Relaxed surfaces of Ti3NbAl2 (P-3m1)

Miller indices refer to the conventional cell with roughly a = 4.6 Å, c = 5.5 Å. A slab's termination, or an adsorbate's site, needn't be the most stable one. Unless it was free, the lattice is the bulk crystal's, which may come from another functional.

A (10-12) slab (8 Al, 4 Nb and 12 Ti atoms), relaxed in r2SCAN:
24
Lattice="4.5793 0 0 0 9.6351 0 0 0 22.1386" pbc="T T F"
Al 2.29 1.269 7.309
Ti 0 6.326 7.505
Ti 0 3.029 7.804
Nb 2.29 8.002 7.799
Al 2.29 4.875 7.856
Ti 0 0.116 8.053
Ti 2.29 2.83 9.605
Al 0 7.725 9.734
Nb 0 4.659 9.833
Ti 2.29 9.489 9.988
Ti 2.29 6.427 10.117
Al 0 1.666 10.322
Al 2.29 4.387 11.816
Ti 0 9.261 12.021
Ti 0 6.199 12.15
Nb 2.29 1.394 12.306
Al 2.29 7.963 12.404
Ti 0 3.223 12.533
Ti 2.29 5.937 14.085
Al 0 1.178 14.283
Ti 2.29 3.024 14.335
Nb 0 7.686 14.339
Ti 2.29 9.362 14.634
Al 0 4.784 14.83

A (10-12) slab with Cl added as an adsorbate (16 Al, 1 Cl, 8 Nb and 24 Ti atoms), relaxed in r2SCAN with the first 24 atoms held:
49
Lattice="9.1586 0 0 0 9.6351 0 0 0 22.1386" pbc="T T F"
Al 2.29 1.269 6.059
Al 6.869 1.269 6.059
Ti 0 6.326 6.255
Ti 4.579 6.326 6.255
Nb 2.29 8.002 6.549
Nb 6.869 8.002 6.549
Ti 0 3.029 6.554
Ti 4.579 3.029 6.554
Al 2.29 4.875 6.606
Al 6.869 4.875 6.606
Ti 0 0.116 6.803
Ti 4.579 0.116 6.803
Ti 2.29 2.83 8.355
Ti 6.869 2.83 8.355
Al 0 7.725 8.484
Al 4.579 7.725 8.484
Nb 0 4.659 8.583
Nb 4.579 4.659 8.583
Ti 2.29 9.489 8.738
Ti 6.869 9.489 8.738
Ti 2.29 6.427 8.867
Ti 6.869 6.427 8.867
Al 0 1.666 9.072
Al 4.579 1.666 9.072
Al 2.29 4.404 10.584
Al 6.869 4.398 10.566
Ti 4.586 9.266 10.784
Ti 9.152 9.266 10.784
Ti 0 6.199 10.906
Ti 4.579 6.199 10.905
Nb 2.29 1.407 11.032
Nb 6.869 1.398 11.053
Al 2.29 7.962 11.167
Al 6.869 7.964 11.151
Ti 4.581 3.216 11.257
Ti 9.157 3.216 11.257
Ti 6.869 5.964 12.836
Ti 2.29 5.941 12.911
Al 4.585 1.2 13.035
Al 9.153 1.201 13.035
Ti 2.29 3.013 13.1
Ti 6.869 3.041 13.069
Nb 4.586 7.704 13.125
Nb 9.152 7.703 13.125
Ti 6.87 9.338 13.377
Ti 2.29 9.449 13.366
Al 4.602 4.763 13.548
Al 9.136 4.763 13.548
Cl 2.29 7.554 14.852

A (10-12) slab with Cl added as an adsorbate (16 Al, 1 Cl, 8 Nb and 24 Ti atoms), relaxed in r2SCAN with the first 24 atoms held:
49
Lattice="9.1586 0 0 0 9.6351 0 0 0 22.1386" pbc="T T F"
Al 2.29 1.269 6.059
Al 6.869 1.269 6.059
Ti 0 6.326 6.255
Ti 4.579 6.326 6.255
Nb 2.29 8.002 6.549
Nb 6.869 8.002 6.549
Ti 0 3.029 6.554
Ti 4.579 3.029 6.554
Al 2.29 4.875 6.606
Al 6.869 4.875 6.606
Ti 0 0.116 6.803
Ti 4.579 0.116 6.803
Ti 2.29 2.83 8.355
Ti 6.869 2.83 8.355
Al 0 7.725 8.484
Al 4.579 7.725 8.484
Nb 0 4.659 8.583
Nb 4.579 4.659 8.583
Ti 2.29 9.489 8.738
Ti 6.869 9.489 8.738
Ti 2.29 6.427 8.867
Ti 6.869 6.427 8.867
Al 0 1.666 9.072
Al 4.579 1.666 9.072
Al 2.29 4.38 10.583
Al 6.869 4.391 10.567
Ti 0.006 9.238 10.734
Ti 4.574 9.237 10.733
Ti 0.014 6.205 10.901
Ti 4.565 6.205 10.9
Nb 6.869 1.394 11.024
Nb 2.289 1.391 11.06
Al 6.869 7.967 11.15
Al 2.29 7.995 11.207
Ti 0.004 3.217 11.299
Ti 4.576 3.218 11.299
Ti 2.29 5.937 12.845
Ti 6.87 5.944 12.833
Al 4.654 1.133 12.934
Al 9.085 1.135 12.936
Ti 6.869 3.02 13.062
Nb 4.586 7.701 13.083
Nb 9.153 7.701 13.083
Ti 2.292 3.004 13.2
Ti 6.87 9.303 13.427
Ti 2.289 9.443 13.477
Al 4.582 4.793 13.576
Al 9.158 4.79 13.578
Cl 2.307 1.54 15.186

A (10-12) slab with OH added as an adsorbate (16 Al, 1 H, 8 Nb, 1 O and 24 Ti atoms), relaxed in r2SCAN with the first 24 atoms held:
50
Lattice="9.1586 0 0 0 9.6351 0 0 0 22.1386" pbc="T T F"
Al 2.29 1.269 6.059
Al 6.869 1.269 6.059
Ti 0 6.326 6.255
Ti 4.579 6.326 6.255
Nb 2.29 8.002 6.549
Nb 6.869 8.002 6.549
Ti 0 3.029 6.554
Ti 4.579 3.029 6.554
Al 2.29 4.875 6.606
Al 6.869 4.875 6.606
Ti 0 0.116 6.803
Ti 4.579 0.116 6.803
Ti 2.29 2.83 8.355
Ti 6.869 2.83 8.355
Al 0 7.725 8.484
Al 4.579 7.725 8.484
Nb 0 4.659 8.583
Nb 4.579 4.659 8.583
Ti 2.29 9.489 8.738
Ti 6.869 9.489 8.738
Ti 2.29 6.427 8.867
Ti 6.869 6.427 8.867
Al 0 1.666 9.072
Al 4.579 1.666 9.072
Al 2.29 4.409 10.598
Al 6.868 4.395 10.565
Ti 4.592 9.272 10.785
Ti 9.145 9.273 10.785
Ti 0 6.197 10.908
Ti 4.579 6.198 10.909
Nb 2.29 1.414 11.027
Nb 6.869 1.396 11.069
Al 2.289 7.968 11.125
Al 6.868 7.959 11.156
Ti 4.581 3.208 11.267
Ti 9.156 3.209 11.266
Ti 6.869 5.957 12.839
Ti 2.29 5.995 12.94
Al 0.008 1.191 13.05
Al 4.573 1.188 13.05
Ti 2.29 3.012 13.109
Ti 6.869 3.044 13.07
Nb 0.003 7.701 13.094
Nb 4.58 7.702 13.097
Ti 6.871 9.329 13.383
Ti 2.289 9.391 13.355
Al 4.588 4.775 13.551
Al 9.151 4.774 13.552
O 2.288 7.581 14.34
H 2.286 7.388 15.285
